Relaxed structures from a DFT study of an N vacancy near the interface of Si3N4 on Si(001)

They can include metastable forms and reference structures, such as a clean host or a free molecule. Learned potentials proposed many of the starting structures, and made any amorphous part.

A periodic cell (H18N71Si163, charge -1), relaxed in r2SCAN:
252
Lattice="11.5491 0 0 0 11.5491 0 0.5542 0.4135 28.1478" pbc="T T T"
N 6.675 3.603 0.075
Si 6.583 8.966 0.053
N 6.592 10.652 0.123
N 11.418 4.837 0.162
H 0.1 5.823 0.189
N 4.21 0.286 0.534
Si 9.774 0.431 0.748
Si 9.901 4.483 0.993
Si 9.737 8.44 0.954
Si 2.561 0.12 1.143
Si 3.341 4.052 1.278
Si 2.936 7.945 1.383
Si 5.685 11.475 1.387
Si 5.718 3.88 1.514
Si 5.302 7.905 1.616
Si 9.995 2.338 2.205
Si 2.342 2.149 2.331
Si 9.86 6.372 2.352
Si 2.42 5.939 2.47
Si 9.688 10.204 2.457
Si 6.03 5.932 2.646
Si 2.25 9.844 2.605
Si 6.094 1.912 2.681
Si 5.792 9.774 2.954
Si 0.337 2.26 3.651
Si 0.31 6.1 3.66
Si 8.136 2.156 3.778
Si 8.029 6.131 3.84
Si 0.164 9.945 3.752
Si 4.1 2.011 3.956
Si 7.907 9.908 3.967
Si 4.142 5.953 4.055
Si 3.919 9.848 4.251
Si 0.269 0.328 5.12
Si 8.007 4.115 5.127
Si 0.263 4.156 5.068
Si 0.258 7.978 5.117
Si 7.991 0.305 5.272
Si 4.113 3.978 5.286
Si 7.953 7.967 5.286
Si 4.061 7.855 5.426
Si 4.05 0.252 5.476
Si 2.126 4.081 6.547
Si 9.913 4.11 6.505
Si 9.93 0.248 6.591
Si 6.081 4.074 6.558
Si 2.08 7.913 6.635
Si 9.915 7.926 6.567
Si 2.066 0.26 6.678
Si 6.067 0.264 6.675
Si 6.042 7.931 6.662
Si 9.884 2.208 7.918
Si 9.878 5.998 7.931
Si 2.087 2.206 7.981
Si 6.039 2.204 7.991
Si 2.105 5.977 7.954
Si 6.022 5.978 7.96
Si 2.112 9.833 7.987
Si 6.039 9.849 8.001
Si 9.905 9.838 7.956
Si 4.055 2.195 9.292
Si 7.973 2.196 9.318
Si 0.216 5.971 9.341
Si 4.056 5.994 9.284
Si 7.943 5.987 9.308
Si 4.069 9.821 9.311
Si 7.962 9.809 9.339
Si 0.195 2.197 9.36
Si 0.23 9.797 9.382
Si 0.209 0.224 10.647
Si 4.053 0.227 10.601
Si 7.944 0.234 10.616
Si 4.035 4.106 10.681
Si 7.925 4.107 10.718
Si 4.051 7.883 10.696
Si 7.917 7.865 10.725
Si 11.757 4.102 10.753
Si 0.22 7.852 10.755
Si 5.987 0.252 11.923
Si 2.143 0.235 11.972
Si 5.949 4.11 12.041
Si 9.837 11.707 11.985
Si 2.148 4.106 12.105
Si 9.833 4.1 12.1
Si 9.829 7.81 12.108
Si 2.156 7.854 12.128
Si 5.956 7.857 12.091
Si 9.828 2.089 13.281
Si 5.902 2.15 13.315
Si 2.097 9.876 13.335
Si 5.998 9.893 13.276
Si 2.167 2.128 13.366
Si 9.816 9.779 13.359
Si 5.904 5.936 13.556
Si 9.822 5.942 13.599
Si 2.165 5.951 13.61
Si 7.867 2.033 14.534
Si 11.744 2.038 14.605
Si 4.067 10.027 14.578
Si 7.877 9.745 14.68
Si 11.726 9.788 14.716
Si 4.043 2.202 14.8
Si 7.824 5.853 14.924
Si 11.779 5.934 14.992
Si 4.046 5.934 15.12
Si 7.851 11.725 15.923
Si 4.127 8.224 15.982
Si 11.644 11.731 16.023
Si 4.013 0.281 16.131
Si 7.858 3.747 16.087
Si 11.712 3.799 16.108
Si 7.769 7.87 16.151
Si 11.843 7.983 16.247
Si 3.993 3.805 16.584
H 9.61 9.783 17.139
Si 9.68 0.672 17.291
Si 9.784 3.152 17.287
Si 9.74 8.294 17.308
Si 2.358 8.668 17.403
Si 6.026 11.694 17.388
Si 1.986 11.778 17.408
Si 5.904 8.52 17.482
Si 6.157 3.211 17.652
Si 1.792 3.298 17.742
N 6.076 10.127 18.184
N 2.095 10.234 18.261
N 6.266 1.539 18.455
N 1.612 1.628 18.487
N 2.768 7.414 18.547
N 5.642 7.366 18.757
N 9.78 3.988 18.876
N 1.318 4.508 18.946
H 6.391 6.688 18.866
H 11.578 7.157 18.881
H 6.804 10.095 18.91
N 6.626 4.321 18.955
N 3.999 5.073 19.44
Si 4.168 6.805 19.424
N 11.108 9.859 19.445
Si 9.904 11.124 19.408
Si 1.344 7.306 19.531
Si 9.797 8.68 19.619
Si 8.201 4.042 19.679
Si 11.306 4.236 19.764
Si 1.222 10.123 19.792
Si 0.754 1.346 20.053
N 8.722 10.043 20.12
N 10.642 0.839 20.235
Si 6.385 1.659 20.221
Si 5.345 4.275 20.203
Si 2.453 4.865 20.274
H 10.019 1.619 20.42
N 1.62 8.705 20.543
N 7.793 2.592 20.612
N 0.46 2.904 20.647
N 5.071 2.675 20.695
N 1.722 6.305 20.809
H 3.987 10.236 20.843
N 1.563 11.51 20.798
N 9.249 7.717 20.974
H 6.074 8.632 21.029
N 8.353 5.019 21.092
N 4.138 7.127 21.201
N 10.915 5.046 21.273
N 5.954 0.532 21.503
Si 2.561 7.689 21.527
H 6.479 5.757 21.645
Si 8.304 9.168 21.591
N 5.746 5.059 21.691
Si 9.552 6.116 21.699
N 6.58 9.189 21.716
N 3.054 4.328 21.819
N 3.958 10.348 21.858
Si 11.205 3.458 22.042
Si 8.25 3.561 22.002
Si 4.852 1.772 22.162
Si 2.625 11.422 22.222
Si 4.249 5.653 22.258
Si 5.662 10.537 22.289
N 3.14 1.525 22.36
N 9.737 2.755 22.377
H 11.526 8.712 22.489
H 10.944 11.497 22.732
Si 2.45 3.05 22.839
N 11.243 7.901 23.028
N 2.372 7.994 23.113
N 0.764 2.98 23.198
N 8.903 9.47 23.222
N 9.197 6.369 23.433
N 7.932 3.756 23.71
N 10.823 11.435 23.742
N 8.17 0.885 23.805
N 5.417 2.032 23.81
Si 9.76 8.022 23.833
N 2.043 10.74 23.757
Si 9.05 2.357 23.891
Si 1.047 7.35 23.909
N 1.267 5.706 24.034
N 4.159 5.872 23.965
N 5.994 10.786 24.002
Si 9.169 11.02 24.142
H 4.389 7.85 24.31
Si 2.622 9.17 24.305
Si 6.548 0.851 24.426
N 3.021 3.47 24.372
H 0.528 5.21 24.545
Si 8.298 5.268 24.512
Si 2.718 5.136 24.747
N 4.26 8.782 24.697
Si 0.727 11.443 24.699
Si 11.908 2.665 24.823
N 6.937 6.209 24.959
N 10.197 2.421 25.078
Si 4.397 2.744 25.084
Si 5.385 5.56 25.137
N 1.357 8.353 25.301
Si 5.531 9.716 25.297
N 1.244 1.369 25.391
N 10.056 8.327 25.547
N 11.853 4.034 25.85
N 8.77 10.779 25.818
N 5.074 4.076 25.93
N 9.016 4.803 26.041
N 11.834 10.64 26.099
N 6.585 0.985 26.166
N 3.883 1.561 26.197
Si 10.238 3.655 26.247
Si 11.629 8.965 26.243
N 6.956 8.783 26.291
Si 8.787 9.171 26.339
N 2.628 5.309 26.457
Si 6.679 7.022 26.51
N 4.798 10.505 26.584
N 5.087 6.477 26.652
Si 2.246 1.573 26.809
Si 5.044 0.594 26.965
H 3.995 10.039 26.983
Si 8.024 11.915 27.001
Si 1.363 4.336 27.181
Si 4.18 5.065 27.169
H 10.22 3.243 27.647
Si 8.503 5.045 27.716
N 7.755 6.572 27.726
N 9.097 1.28 27.845
N 1.889 2.88 27.758
Si 12.038 10.995 27.78
N 2.1 11.706 27.901
H 8.378 7.306 28.049
N 11.618 9.179 28.004
H 7.424 3.027 28.079
H 3.081 8.399 28.099
N 8.855 8.987 28.052

A periodic cell (H18N71Si163, charge +1), relaxed in r2SCAN:
252
Lattice="11.5491 0 0 0 11.5491 0 0.5542 0.4135 28.1478" pbc="T T T"
N 6.634 3.641 0.048
Si 6.587 8.981 0.033
N 6.623 10.672 0.131
N 11.419 4.819 0.18
H 0.088 5.81 0.196
N 4.223 0.293 0.538
Si 9.817 0.405 0.744
Si 9.744 8.437 0.92
Si 9.895 4.456 0.974
Si 2.576 0.119 1.141
Si 3.336 4.059 1.277
Si 2.943 7.948 1.373
Si 5.698 11.482 1.385
Si 5.712 3.888 1.511
Si 5.311 7.915 1.602
Si 9.994 2.323 2.246
Si 2.348 2.157 2.33
Si 9.858 6.369 2.365
Si 2.423 5.945 2.469
Si 9.716 10.154 2.498
Si 6.035 5.941 2.637
Si 2.264 9.841 2.608
Si 6.102 1.919 2.679
Si 5.798 9.771 2.953
Si 0.355 2.254 3.659
Si 0.315 6.09 3.656
Si 8.132 2.159 3.794
Si 8.027 6.139 3.842
Si 0.187 9.94 3.766
Si 4.111 2.015 3.956
Si 7.902 9.924 3.973
Si 4.15 5.955 4.053
Si 3.928 9.857 4.254
Si 0.275 0.332 5.136
Si 8.008 4.123 5.139
Si 0.269 4.158 5.081
Si 0.26 7.968 5.132
Si 7.997 0.314 5.292
Si 4.117 3.983 5.289
Si 7.962 7.972 5.298
Si 4.073 7.856 5.427
Si 4.059 0.259 5.48
Si 9.92 4.112 6.51
Si 9.937 0.252 6.6
Si 2.136 4.081 6.554
Si 6.087 4.079 6.564
Si 2.089 7.916 6.637
Si 9.919 7.936 6.576
Si 2.077 0.262 6.683
Si 6.071 0.268 6.684
Si 6.048 7.941 6.669
Si 9.887 2.211 7.927
Si 9.881 6.002 7.937
Si 2.092 2.208 7.986
Si 6.04 2.207 7.996
Si 2.114 5.98 7.958
Si 6.027 5.982 7.965
Si 2.12 9.839 7.989
Si 9.91 9.847 7.967
Si 6.044 9.857 8.009
Si 4.061 2.198 9.295
Si 7.976 2.202 9.321
Si 0.221 5.98 9.342
Si 4.062 6.001 9.286
Si 7.95 5.994 9.311
Si 4.075 9.822 9.314
Si 7.969 9.813 9.345
Si 0.201 2.201 9.363
Si 0.237 9.8 9.385
Si 0.215 0.23 10.647
Si 4.055 0.23 10.599
Si 7.944 0.24 10.617
Si 0.211 4.107 10.749
Si 4.036 4.11 10.678
Si 7.924 4.11 10.718
Si 4.056 7.888 10.697
Si 7.921 7.873 10.728
Si 0.227 7.861 10.756
Si 5.988 0.255 11.923
Si 2.148 0.238 11.972
Si 5.95 4.117 12.04
Si 9.842 11.71 11.983
Si 2.152 4.113 12.101
Si 9.836 4.107 12.097
Si 9.836 7.814 12.109
Si 2.164 7.856 12.129
Si 5.96 7.859 12.09
Si 9.826 2.094 13.276
Si 5.899 2.155 13.31
Si 2.099 9.88 13.333
Si 6.001 9.894 13.271
Si 2.168 2.135 13.357
Si 9.819 9.786 13.356
Si 5.906 5.94 13.553
Si 9.824 5.947 13.596
Si 2.168 5.956 13.607
Si 7.864 2.038 14.533
Si 11.749 2.042 14.601
Si 4.071 10.029 14.578
Si 7.878 9.748 14.678
Si 11.731 9.789 14.716
Si 4.042 2.211 14.799
Si 7.825 5.857 14.921
Si 11.783 5.936 14.989
Si 4.049 5.936 15.119
Si 7.856 11.728 15.916
Si 4.13 8.223 15.976
Si 11.64 11.736 16.016
Si 4.016 0.287 16.122
Si 7.86 3.753 16.084
Si 11.713 3.804 16.103
Si 7.775 7.873 16.145
Si 11.845 7.985 16.244
Si 3.993 3.813 16.583
H 9.609 9.786 17.13
Si 9.682 0.676 17.29
Si 9.787 3.158 17.286
Si 9.743 8.298 17.308
Si 2.364 8.671 17.402
Si 6.027 11.698 17.39
Si 1.989 11.783 17.409
Si 5.906 8.521 17.48
Si 6.159 3.215 17.653
Si 1.793 3.302 17.742
N 6.077 10.13 18.175
N 2.092 10.237 18.253
N 6.267 1.542 18.451
N 1.609 1.631 18.48
N 2.77 7.417 18.543
N 5.644 7.367 18.75
N 9.783 3.99 18.873
N 1.318 4.51 18.943
H 6.398 6.696 18.87
H 11.582 7.162 18.875
H 6.78 10.097 18.925
N 6.628 4.324 18.953
N 4.001 5.074 19.439
Si 4.171 6.806 19.421
N 11.109 9.865 19.443
Si 9.904 11.129 19.41
Si 1.346 7.308 19.529
Si 9.797 8.686 19.619
Si 8.203 4.046 19.676
Si 11.308 4.239 19.764
Si 1.223 10.127 19.791
Si 0.756 1.351 20.055
N 8.722 10.049 20.118
N 10.643 0.849 20.229
Si 6.388 1.663 20.223
Si 5.347 4.279 20.203
Si 2.454 4.865 20.274
H 10.019 1.629 20.411
N 1.624 8.709 20.54
N 7.796 2.595 20.61
N 5.072 2.678 20.694
N 0.469 2.909 20.651
N 1.727 6.308 20.807
H 3.988 10.227 20.849
N 1.566 11.515 20.795
N 9.251 7.723 20.972
N 8.355 5.024 21.088
H 6.06 8.611 21.067
N 4.145 7.13 21.198
N 10.917 5.05 21.272
N 5.957 0.537 21.507
Si 2.567 7.692 21.521
H 6.477 5.762 21.643
Si 8.301 9.172 21.587
N 5.748 5.061 21.694
Si 9.554 6.12 21.692
N 6.58 9.193 21.721
N 3.054 4.332 21.823
N 3.96 10.351 21.863
Si 11.208 3.465 22.044
Si 8.25 3.568 21.998
Si 4.852 1.778 22.161
Si 2.627 11.427 22.219
Si 4.251 5.656 22.258
Si 5.662 10.543 22.288
N 3.141 1.53 22.365
N 9.739 2.764 22.379
H 11.532 8.706 22.469
H 10.957 11.503 22.732
Si 2.449 3.053 22.841
N 11.248 7.905 23.022
N 2.38 7.993 23.109
N 0.762 2.985 23.207
N 8.906 9.478 23.219
N 9.198 6.376 23.428
N 7.932 3.764 23.71
N 10.829 11.446 23.742
N 8.173 0.892 23.802
N 5.419 2.041 23.812
Si 9.764 8.027 23.82
N 2.046 10.743 23.757
Si 9.05 2.366 23.887
Si 1.051 7.35 23.899
N 1.265 5.706 24.041
N 4.157 5.875 23.969
N 5.995 10.798 24.006
Si 9.174 11.028 24.128
H 4.391 7.856 24.323
Si 2.625 9.172 24.297
Si 6.553 0.862 24.42
N 3.018 3.471 24.378
H 0.518 5.216 24.54
Si 8.296 5.279 24.5
Si 2.716 5.137 24.748
N 4.261 8.79 24.706
Si 0.732 11.443 24.697
Si 11.904 2.662 24.829
N 6.938 6.22 24.961
N 10.188 2.422 25.087
Si 4.4 2.752 25.081
Si 5.386 5.567 25.135
N 1.363 8.35 25.296
Si 5.532 9.727 25.293
N 1.243 1.368 25.402
N 10.06 8.328 25.54
N 8.782 10.79 25.812
N 11.849 4.023 25.874
N 5.078 4.082 25.934
N 9.011 4.813 26.039
N 11.841 10.634 26.098
N 6.603 1.003 26.171
N 3.892 1.567 26.203
Si 10.228 3.662 26.245
Si 11.633 8.957 26.225
N 6.966 8.796 26.293
Si 8.795 9.18 26.323
N 2.628 5.302 26.465
Si 6.681 7.032 26.508
N 4.825 10.509 26.603
N 5.09 6.485 26.657
Si 2.254 1.571 26.807
Si 5.059 0.604 26.963
H 3.999 10.06 26.974
Si 8.044 11.921 26.987
Si 1.37 4.327 27.191
Si 4.186 5.073 27.167
H 10.167 3.255 27.661
Si 8.485 5.058 27.7
N 7.762 6.593 27.73
N 1.892 2.869 27.777
Si 12.071 10.966 27.772
N 9.135 1.251 27.868
H 7.242 3.082 27.91
N 2.115 11.7 27.903
H 8.399 7.323 28.033
N 8.866 9.006 28.044
N 11.636 9.161 27.999
H 3.079 8.407 28.094

A periodic cell (H18N71Si163, charge +1), relaxed in r2SCAN:
252
Lattice="11.5491 0 0 0 11.5491 0 0.5542 0.4135 28.1478" pbc="T T T"
Si 6.577 8.946 0.025
N 6.946 3.498 0.1
N 11.414 5.012 0.108
N 6.579 10.63 0.12
H 0.081 5.995 0.223
N 4.178 0.226 0.564
Si 9.716 0.458 0.779
Si 2.625 3.555 0.967
Si 9.939 4.553 0.989
Si 9.726 8.47 0.963
Si 2.56 11.555 1.221
Si 2.822 7.791 1.302
Si 5.881 3.759 1.381
Si 5.655 11.382 1.397
Si 5.208 7.864 1.521
Si 9.998 2.366 2.2
Si 2.19 5.709 2.283
Si 9.791 6.397 2.365
Si 5.884 5.871 2.518
Si 9.638 10.212 2.471
Si 6.035 1.821 2.645
Si 2.349 1.905 2.61
Si 2.172 9.685 2.578
Si 5.729 9.673 2.938
Si 0.266 2.192 3.735
Si 8.097 2.164 3.745
Si 0.223 6.055 3.664
Si 7.907 6.054 3.772
Si 0.107 9.899 3.756
Si 3.973 5.78 3.888
Si 7.842 9.853 3.949
Si 4.154 1.947 4.059
Si 3.847 9.746 4.219
Si 0.209 4.124 5.092
Si 7.944 4.087 5.121
Si 0.193 7.931 5.116
Si 0.208 0.254 5.157
Si 7.911 0.265 5.237
Si 7.864 7.895 5.241
Si 4.064 3.94 5.304
Si 3.959 7.713 5.319
Si 4.012 0.131 5.491
Si 9.854 4.074 6.508
Si 9.834 7.86 6.536
Si 9.849 0.203 6.581
Si 2.075 4.04 6.562
Si 6.035 4.043 6.565
Si 5.942 7.847 6.599
Si 2.03 7.853 6.61
Si 2.024 0.212 6.687
Si 6.022 0.2 6.684
Si 9.828 2.165 7.91
Si 9.829 5.96 7.933
Si 9.831 9.78 7.93
Si 2.05 2.162 7.985
Si 5.988 2.158 7.982
Si 2.065 5.941 7.959
Si 5.979 5.943 7.962
Si 2.077 9.775 7.971
Si 5.981 9.767 7.971
Si 4.017 2.163 9.296
Si 7.924 2.16 9.313
Si 11.698 2.16 9.349
Si 11.723 5.939 9.339
Si 4.018 5.964 9.287
Si 7.902 5.957 9.31
Si 4.029 9.782 9.304
Si 7.903 9.751 9.324
Si 11.727 9.752 9.349
Si 4.024 0.192 10.594
Si 7.903 0.19 10.597
Si 11.723 0.182 10.625
Si 4.006 4.078 10.682
Si 7.891 4.075 10.714
Si 11.724 4.068 10.745
Si 7.885 7.831 10.732
Si 11.735 7.825 10.747
Si 4.023 7.854 10.698
Si 5.96 0.227 11.919
Si 2.111 0.209 11.957
Si 5.923 4.091 12.042
Si 9.806 11.677 11.967
Si 2.119 4.085 12.099
Si 9.805 4.077 12.094
Si 2.127 7.838 12.122
Si 5.928 7.837 12.096
Si 9.804 7.79 12.108
Si 5.889 2.131 13.311
Si 9.812 2.064 13.268
Si 2.08 9.86 13.332
Si 5.983 9.876 13.277
Si 2.151 2.107 13.354
Si 9.801 9.763 13.357
Si 2.146 5.937 13.603
Si 5.889 5.92 13.558
Si 9.807 5.924 13.595
Si 7.858 2.022 14.53
Si 11.733 2.027 14.597
Si 4.052 10.023 14.575
Si 7.867 9.742 14.68
Si 11.713 9.782 14.717
Si 4.031 2.193 14.791
Si 7.815 5.849 14.922
Si 11.768 5.93 14.989
Si 4.032 5.931 15.115
Si 7.852 11.723 15.927
Si 4.125 8.223 15.98
Si 11.646 11.728 16.024
Si 4.016 0.281 16.129
Si 7.871 3.744 16.079
Si 11.723 3.795 16.099
Si 7.773 7.869 16.151
Si 11.845 7.981 16.251
Si 4 3.807 16.572
H 9.616 9.789 17.138
Si 9.686 0.68 17.288
Si 9.802 3.156 17.283
Si 9.744 8.3 17.31
Si 2.364 8.68 17.406
Si 6.03 11.701 17.392
Si 1.994 11.788 17.406
Si 5.911 8.531 17.475
Si 6.173 3.219 17.645
Si 1.814 3.312 17.736
N 6.078 10.134 18.187
N 2.112 10.248 18.268
N 1.631 1.643 18.486
N 6.279 1.55 18.46
N 2.779 7.436 18.562
H 6.393 6.674 18.822
N 5.663 7.379 18.756
N 9.812 4 18.874
N 6.655 4.336 18.947
N 1.347 4.528 18.947
H 11.588 7.178 18.91
H 6.814 10.099 18.904
Si 4.188 6.832 19.421
Si 9.929 11.155 19.405
N 4.026 5.099 19.45
Si 1.36 7.329 19.549
N 11.131 9.888 19.453
Si 9.822 8.711 19.616
Si 8.233 4.066 19.668
Si 11.338 4.254 19.76
Si 1.246 10.147 19.799
Si 0.784 1.369 20.052
N 8.746 10.076 20.124
N 10.67 0.87 20.233
Si 6.418 1.686 20.219
Si 5.38 4.303 20.195
Si 2.48 4.89 20.276
H 10.048 1.655 20.392
N 7.828 2.617 20.613
N 1.636 8.731 20.562
N 5.109 2.707 20.707
N 0.506 2.928 20.658
N 1.753 6.329 20.827
N 1.593 11.536 20.814
H 4.001 10.235 20.874
N 9.293 7.759 20.99
H 6.124 8.663 21.042
N 8.393 5.047 21.085
N 4.169 7.166 21.205
N 10.951 5.069 21.276
N 5.996 0.568 21.521
Si 2.588 7.719 21.535
H 6.523 5.795 21.614
Si 8.345 9.214 21.596
N 5.794 5.095 21.68
Si 9.589 6.148 21.683
N 6.62 9.218 21.738
N 3.098 4.372 21.834
N 3.99 10.389 21.884
Si 11.246 3.486 22.041
Si 8.293 3.589 21.991
Si 4.89 1.804 22.165
Si 4.3 5.696 22.235
Si 2.657 11.469 22.228
Si 5.7 10.572 22.289
N 3.178 1.57 22.378
N 9.78 2.781 22.384
H 11.575 8.725 22.444
Si 2.504 3.098 22.844
H 11.02 11.556 22.79
N 11.295 7.958 23.045
N 2.414 8.062 23.123
N 0.816 3.03 23.215
N 8.956 9.533 23.235
N 9.249 6.418 23.424
N 7.979 3.799 23.709
N 5.443 2.053 23.834
Si 9.807 8.077 23.826
N 2.101 10.825 23.807
N 10.889 11.512 23.801
N 8.215 0.932 23.854
Si 9.094 2.404 23.895
Si 1.094 7.422 23.923
N 4.227 5.916 23.953
N 6.04 10.82 24.007
N 1.337 5.774 24.054
H 4.442 7.909 24.237
Si 9.225 11.071 24.17
Si 2.669 9.233 24.318
Si 6.582 0.88 24.44
N 3.066 3.519 24.397
H 0.567 5.253 24.456
Si 8.361 5.318 24.479
Si 2.798 5.2 24.73
N 4.303 8.802 24.702
Si 11.967 2.726 24.829
Si 0.796 11.523 24.759
N 7.002 6.255 24.953
N 10.261 2.483 25.073
Si 4.448 2.785 25.092
Si 5.454 5.605 25.11
N 1.403 8.415 25.324
Si 5.559 9.754 25.282
N 1.281 1.472 25.522
N 10.101 8.379 25.553
N 5.164 4.115 25.917
N 11.919 4.072 25.888
N 8.813 10.823 25.855
N 9.099 4.87 26.01
N 11.89 10.702 26.138
N 6.581 1 26.188
Si 10.287 3.699 26.241
N 3.919 1.676 26.297
N 6.99 8.814 26.292
Si 11.666 9.024 26.255
Si 8.827 9.207 26.348
N 2.74 5.413 26.455
Si 6.748 7.054 26.495
N 4.775 10.544 26.544
N 5.164 6.505 26.663
Si 2.305 1.696 26.908
Si 5.047 0.609 26.99
H 4.044 10.011 26.997
Si 8.01 11.932 27.017
Si 1.389 4.582 27.125
Si 4.316 5.082 27.163
H 10.251 3.26 27.634
Si 8.627 5.097 27.674
N 7.786 6.563 27.734
Si 12.001 11.069 27.812
N 9.025 1.341 27.895
N 2.101 3.195 27.872
H 3.002 8.374 28.017
N 11.613 9.242 28.026
N 2.036 11.886 27.991
H 7.826 2.934 28.128
H 8.378 7.302 28.108
N 8.853 8.984 28.061
